Relaxed surfaces of V2Pt3 (I4/mmm)

Miller indices refer to the conventional cell with roughly a = 2.7 Å, c = 19.6 Å. A slab's termination, or an adsorbate's site, needn't be the most stable one. Unless it was free, the lattice is the bulk crystal's, which may come from another functional.

A (105) slab (24 Pt and 16 V atoms), relaxed in RPBE:
40
Lattice="5.4915 0 0 -1.3775 11.9873 0 0 0 21.4721" pbc="T T F"
Pt 0.002 3.221 7.229
Pt 2.748 3.221 7.229
Pt 1.373 5.979 7.308
Pt 4.119 5.979 7.308
V 1.376 0.988 7.429
V 4.121 0.988 7.429
V 0 8.21 7.477
V 2.746 8.21 7.477
Pt 1.372 10.679 7.494
Pt 4.118 10.679 7.494
V 0 6.46 9.532
V 2.746 6.46 9.532
Pt 0.003 1.518 9.561
Pt 2.749 1.518 9.561
Pt 1.374 4.188 9.575
Pt 4.12 4.188 9.575
Pt 1.372 8.856 9.643
Pt 4.118 8.856 9.643
V -0.001 11.206 9.734
V 2.744 11.206 9.734
V 0.001 4.907 11.738
V 2.747 4.907 11.738
Pt 1.373 7.257 11.829
Pt 4.119 7.257 11.829
Pt 1.374 2.607 11.911
Pt 4.12 2.607 11.911
V 0 9.653 11.94
V 2.745 9.653 11.94
Pt 1.372 11.925 11.897
Pt 4.118 11.925 11.897
V 0.002 3.138 14.043
V 2.748 3.138 14.043
Pt 1.373 5.434 13.978
Pt 4.119 5.434 13.978
V 0 7.903 13.995
V 2.746 7.903 13.995
Pt 1.375 0.905 14.243
Pt 4.121 0.905 14.243
Pt 1.372 10.134 14.164
Pt 4.118 10.134 14.164

A (105) slab with H added as an adsorbate (1 H, 48 Pt and 32 V atoms), relaxed in RPBE with the first 40 atoms held:
81
Lattice="10.9831 0 0 -1.3775 11.9873 0 0 0 21.4721" pbc="T T F"
Pt 0.002 3.221 5.979
Pt 2.748 3.221 5.979
Pt 5.494 3.221 5.979
Pt 8.239 3.221 5.979
Pt 1.373 5.979 6.058
Pt 4.119 5.979 6.058
Pt 6.865 5.979 6.058
Pt 9.611 5.979 6.058
V 1.376 0.988 6.179
V 4.121 0.988 6.179
V 6.867 0.988 6.179
V 9.613 0.988 6.179
V 0 8.21 6.227
V 2.746 8.21 6.227
V 5.492 8.21 6.227
V 8.237 8.21 6.227
Pt 1.372 10.679 6.244
Pt 4.118 10.679 6.244
Pt 6.864 10.679 6.244
Pt 9.61 10.679 6.244
Pt 0.003 1.518 8.311
Pt 2.749 1.518 8.311
Pt 5.495 1.518 8.311
Pt 8.24 1.518 8.311
Pt 1.374 4.188 8.325
Pt 4.12 4.188 8.325
Pt 6.865 4.188 8.325
Pt 9.611 4.188 8.325
V 0 6.46 8.282
V 2.746 6.46 8.282
V 5.492 6.46 8.282
V 8.238 6.46 8.282
Pt 1.372 8.856 8.393
Pt 4.118 8.856 8.393
Pt 6.864 8.856 8.393
Pt 9.61 8.856 8.393
V -0.001 11.206 8.484
V 2.744 11.206 8.484
V 5.49 11.206 8.484
V 8.236 11.206 8.484
V 0.012 4.912 10.493
V 2.757 4.898 10.496
V 5.482 4.899 10.496
V 8.229 4.912 10.492
Pt 4.12 2.598 10.648
Pt 4.119 7.241 10.581
Pt 1.376 7.262 10.587
Pt 6.862 7.262 10.587
Pt 9.611 7.258 10.582
Pt 1.37 11.925 10.645
Pt 4.118 11.937 10.632
Pt 6.865 11.925 10.644
Pt 9.609 11.92 10.65
Pt 1.37 2.602 10.65
Pt 6.87 2.604 10.654
Pt 9.612 2.61 10.658
V 0.002 9.649 10.691
V 8.234 9.65 10.691
V 2.753 9.659 10.685
V 5.484 9.658 10.685
Pt 1.367 5.434 12.732
Pt 6.873 5.433 12.732
Pt 9.611 5.436 12.726
V 0.013 7.901 12.745
V 8.222 7.902 12.745
V 0.013 3.143 12.783
V 2.759 3.134 12.765
V 5.475 3.132 12.768
V 8.234 3.14 12.783
Pt 4.12 5.4 12.796
V 5.462 7.95 12.766
V 2.776 7.951 12.766
Pt 1.372 10.143 12.91
Pt 6.864 10.144 12.908
Pt 9.609 10.125 12.916
Pt 4.118 10.208 12.898
Pt 1.375 0.911 12.989
Pt 4.121 0.903 12.997
Pt 6.868 0.912 12.989
Pt 9.613 0.915 12.989
H 4.119 7.043 13.769

A (105) slab with H added as an adsorbate (1 H, 48 Pt and 32 V atoms), relaxed in RPBE with the first 40 atoms held:
81
Lattice="10.9831 0 0 -1.3775 11.9873 0 0 0 21.4721" pbc="T T F"
Pt 0.002 3.221 5.979
Pt 2.748 3.221 5.979
Pt 5.494 3.221 5.979
Pt 8.239 3.221 5.979
Pt 1.373 5.979 6.058
Pt 4.119 5.979 6.058
Pt 6.865 5.979 6.058
Pt 9.611 5.979 6.058
V 1.376 0.988 6.179
V 4.121 0.988 6.179
V 6.867 0.988 6.179
V 9.613 0.988 6.179
V 0 8.21 6.227
V 2.746 8.21 6.227
V 5.492 8.21 6.227
V 8.237 8.21 6.227
Pt 1.372 10.679 6.244
Pt 4.118 10.679 6.244
Pt 6.864 10.679 6.244
Pt 9.61 10.679 6.244
Pt 0.003 1.518 8.311
Pt 2.749 1.518 8.311
Pt 5.495 1.518 8.311
Pt 8.24 1.518 8.311
Pt 1.374 4.188 8.325
Pt 4.12 4.188 8.325
Pt 6.865 4.188 8.325
Pt 9.611 4.188 8.325
V 0 6.46 8.282
V 2.746 6.46 8.282
V 5.492 6.46 8.282
V 8.238 6.46 8.282
Pt 1.372 8.856 8.393
Pt 4.118 8.856 8.393
Pt 6.864 8.856 8.393
Pt 9.61 8.856 8.393
V -0.001 11.206 8.484
V 2.744 11.206 8.484
V 5.49 11.206 8.484
V 8.236 11.206 8.484
V 0.001 4.91 10.489
V 2.738 4.9 10.489
V 5.501 4.9 10.488
V 8.238 4.91 10.488
Pt 4.119 7.239 10.59
Pt 1.371 7.26 10.578
Pt 6.866 7.26 10.578
Pt 9.61 7.262 10.584
Pt 1.372 11.93 10.639
Pt 4.117 11.929 10.638
Pt 6.864 11.931 10.644
Pt 9.609 11.929 10.646
Pt 1.372 2.606 10.657
Pt 4.12 2.617 10.672
Pt 6.868 2.606 10.657
Pt 9.612 2.607 10.655
V -0.001 9.657 10.69
V 2.743 9.657 10.69
V 5.493 9.658 10.691
V 8.237 9.658 10.689
Pt 1.365 5.447 12.723
Pt 6.873 5.446 12.723
Pt 9.611 5.445 12.73
V -0.003 7.923 12.745
V 2.729 7.944 12.738
V 5.506 7.943 12.738
V 8.241 7.921 12.745
V 2.742 3.13 12.797
V 5.497 3.129 12.797
V -0.002 3.151 12.786
V 8.243 3.151 12.785
Pt 4.119 5.56 12.771
Pt 9.608 10.148 12.916
Pt 1.368 10.164 12.911
Pt 4.118 10.162 12.908
Pt 6.868 10.159 12.913
Pt 1.378 0.919 12.993
Pt 4.121 0.88 12.979
Pt 6.864 0.918 12.991
Pt 9.613 0.919 12.989
H 4.119 4.149 13.827

A (105) slab with H added as an adsorbate (1 H, 48 Pt and 32 V atoms), relaxed in RPBE with the first 40 atoms held:
81
Lattice="10.9831 0 0 -1.3775 11.9873 0 0 0 21.4721" pbc="T T F"
Pt 0.002 3.221 5.979
Pt 2.748 3.221 5.979
Pt 5.494 3.221 5.979
Pt 8.239 3.221 5.979
Pt 1.373 5.979 6.058
Pt 4.119 5.979 6.058
Pt 6.865 5.979 6.058
Pt 9.611 5.979 6.058
V 1.376 0.988 6.179
V 4.121 0.988 6.179
V 6.867 0.988 6.179
V 9.613 0.988 6.179
V 0 8.21 6.227
V 2.746 8.21 6.227
V 5.492 8.21 6.227
V 8.237 8.21 6.227
Pt 1.372 10.679 6.244
Pt 4.118 10.679 6.244
Pt 6.864 10.679 6.244
Pt 9.61 10.679 6.244
Pt 0.003 1.518 8.311
Pt 2.749 1.518 8.311
Pt 5.495 1.518 8.311
Pt 8.24 1.518 8.311
Pt 1.374 4.188 8.325
Pt 4.12 4.188 8.325
Pt 6.865 4.188 8.325
Pt 9.611 4.188 8.325
V 0 6.46 8.282
V 2.746 6.46 8.282
V 5.492 6.46 8.282
V 8.238 6.46 8.282
Pt 1.372 8.856 8.393
Pt 4.118 8.856 8.393
Pt 6.864 8.856 8.393
Pt 9.61 8.856 8.393
V -0.001 11.206 8.484
V 2.744 11.206 8.484
V 5.49 11.206 8.484
V 8.236 11.206 8.484
V 0.002 4.895 10.501
V 2.743 4.905 10.491
V 5.493 4.905 10.49
V 8.243 4.905 10.491
Pt 1.374 7.257 10.58
Pt 4.118 7.259 10.58
Pt 6.865 7.257 10.58
Pt 9.611 7.258 10.581
Pt 4.118 11.923 10.644
Pt 9.609 11.926 10.647
Pt 1.376 2.588 10.654
Pt 4.121 2.608 10.655
Pt 6.865 2.607 10.655
Pt 9.611 2.588 10.655
V 0.002 9.652 10.692
V 2.743 9.655 10.689
V 5.494 9.654 10.69
V 8.235 9.652 10.692
Pt 1.362 11.93 10.657
Pt 6.873 11.93 10.657
Pt 1.376 5.442 12.73
Pt 4.12 5.441 12.729
Pt 6.865 5.44 12.729
Pt 9.611 5.442 12.73
V 0.008 7.902 12.744
V 2.752 7.906 12.746
V 5.487 7.905 12.745
V 8.228 7.902 12.743
V 2.732 3.142 12.783
V 5.493 3.142 12.782
V 8.254 3.142 12.783
V 0.002 3.158 12.777
Pt 1.373 10.135 12.915
Pt 4.119 10.138 12.911
Pt 6.864 10.134 12.915
Pt 9.61 10.111 12.919
Pt 4.123 0.915 12.967
Pt 6.867 0.915 12.967
Pt 1.403 0.894 13.078
Pt 9.586 0.894 13.078
H 0.002 0.939 14.16

A (105) slab with S added as an adsorbate (48 Pt, 1 S and 32 V atoms), relaxed in RPBE with the first 40 atoms held:
81
Lattice="10.9831 0 0 -1.3775 11.9873 0 0 0 21.4721" pbc="T T F"
Pt 0.002 3.221 5.979
Pt 2.748 3.221 5.979
Pt 5.494 3.221 5.979
Pt 8.239 3.221 5.979
Pt 1.373 5.979 6.058
Pt 4.119 5.979 6.058
Pt 6.865 5.979 6.058
Pt 9.611 5.979 6.058
V 1.376 0.988 6.179
V 4.121 0.988 6.179
V 6.867 0.988 6.179
V 9.613 0.988 6.179
V 0 8.21 6.227
V 2.746 8.21 6.227
V 5.492 8.21 6.227
V 8.237 8.21 6.227
Pt 1.372 10.679 6.244
Pt 4.118 10.679 6.244
Pt 6.864 10.679 6.244
Pt 9.61 10.679 6.244
Pt 0.003 1.518 8.311
Pt 2.749 1.518 8.311
Pt 5.495 1.518 8.311
Pt 8.24 1.518 8.311
Pt 1.374 4.188 8.325
Pt 4.12 4.188 8.325
Pt 6.865 4.188 8.325
Pt 9.611 4.188 8.325
V 0 6.46 8.282
V 2.746 6.46 8.282
V 5.492 6.46 8.282
V 8.238 6.46 8.282
Pt 1.372 8.856 8.393
Pt 4.118 8.856 8.393
Pt 6.864 8.856 8.393
Pt 9.61 8.856 8.393
V -0.001 11.206 8.484
V 2.744 11.206 8.484
V 5.49 11.206 8.484
V 8.236 11.206 8.484
V 0.021 4.913 10.5
V 2.723 4.915 10.498
V 5.484 4.912 10.488
V 8.252 4.91 10.491
Pt 1.373 2.581 10.631
Pt 9.604 2.601 10.646
Pt 4.113 7.248 10.59
Pt 9.617 7.249 10.59
Pt 1.373 7.264 10.629
Pt 6.865 7.252 10.579
Pt 1.373 11.949 10.621
Pt 4.123 11.929 10.639
Pt 6.863 11.916 10.646
Pt 9.604 11.927 10.642
Pt 4.127 2.608 10.654
Pt 6.867 2.609 10.66
V 5.491 9.643 10.689
V 8.237 9.644 10.689
V 0.002 9.677 10.657
V 2.744 9.677 10.655
Pt 4.143 5.4 12.719
Pt 6.867 5.426 12.729
Pt 9.591 5.406 12.722
V 5.491 7.889 12.745
V 8.237 7.891 12.744
V 0.002 3.095 12.756
V 2.728 3.089 12.76
V 5.498 3.115 12.791
V 8.253 3.119 12.792
Pt 1.375 5.306 12.813
V 0.02 7.959 12.845
V 2.731 7.959 12.844
Pt 4.121 10.144 12.897
Pt 6.863 10.115 12.915
Pt 9.608 10.143 12.901
Pt 1.374 10.255 12.865
Pt 1.376 0.881 13.01
Pt 4.127 0.891 12.997
Pt 6.869 0.896 12.994
Pt 9.609 0.883 12.994
S 1.377 7.091 14.487

A (105) slab with S added as an adsorbate (48 Pt, 1 S and 32 V atoms), relaxed in RPBE with the first 40 atoms held:
81
Lattice="10.9831 0 0 -1.3775 11.9873 0 0 0 21.4721" pbc="T T F"
Pt 0.002 3.221 5.979
Pt 2.748 3.221 5.979
Pt 5.494 3.221 5.979
Pt 8.239 3.221 5.979
Pt 1.373 5.979 6.058
Pt 4.119 5.979 6.058
Pt 6.865 5.979 6.058
Pt 9.611 5.979 6.058
V 1.376 0.988 6.179
V 4.121 0.988 6.179
V 6.867 0.988 6.179
V 9.613 0.988 6.179
V 0 8.21 6.227
V 2.746 8.21 6.227
V 5.492 8.21 6.227
V 8.237 8.21 6.227
Pt 1.372 10.679 6.244
Pt 4.118 10.679 6.244
Pt 6.864 10.679 6.244
Pt 9.61 10.679 6.244
Pt 0.003 1.518 8.311
Pt 2.749 1.518 8.311
Pt 5.495 1.518 8.311
Pt 8.24 1.518 8.311
Pt 1.374 4.188 8.325
Pt 4.12 4.188 8.325
Pt 6.865 4.188 8.325
Pt 9.611 4.188 8.325
V 0 6.46 8.282
V 2.746 6.46 8.282
V 5.492 6.46 8.282
V 8.238 6.46 8.282
Pt 1.372 8.856 8.393
Pt 4.118 8.856 8.393
Pt 6.864 8.856 8.393
Pt 9.61 8.856 8.393
V -0.001 11.206 8.484
V 2.744 11.206 8.484
V 5.49 11.206 8.484
V 8.236 11.206 8.484
V -0.003 4.897 10.47
V 2.752 4.897 10.471
V 5.49 4.907 10.474
V 8.241 4.907 10.475
Pt 1.373 7.223 10.571
Pt 4.12 7.251 10.573
Pt 6.865 7.25 10.58
Pt 9.609 7.251 10.573
Pt 1.374 11.927 10.627
Pt 4.12 11.925 10.641
Pt 6.861 11.923 10.645
Pt 9.607 11.926 10.63
Pt 1.375 2.649 10.743
Pt 4.117 2.605 10.686
Pt 6.866 2.605 10.668
Pt 9.615 2.605 10.687
V 0 9.644 10.695
V 2.746 9.646 10.699
V 5.493 9.653 10.69
V 8.236 9.651 10.692
Pt 4.14 5.409 12.701
Pt 6.865 5.403 12.728
Pt 9.591 5.409 12.7
V -0.017 7.939 12.724
V 2.765 7.933 12.726
V 5.501 7.892 12.746
V 8.226 7.891 12.747
V 5.485 3.099 12.794
V 8.248 3.101 12.795
Pt 1.374 5.619 12.776
V 0.028 3.047 12.946
V 2.723 3.049 12.946
Pt 4.127 10.141 12.917
Pt 6.863 10.125 12.919
Pt 9.602 10.143 12.914
Pt 1.374 10.151 12.909
Pt 1.374 0.772 12.965
Pt 4.122 0.866 12.995
Pt 6.868 0.894 13.005
Pt 9.613 0.867 12.996
S 1.373 4.053 14.552
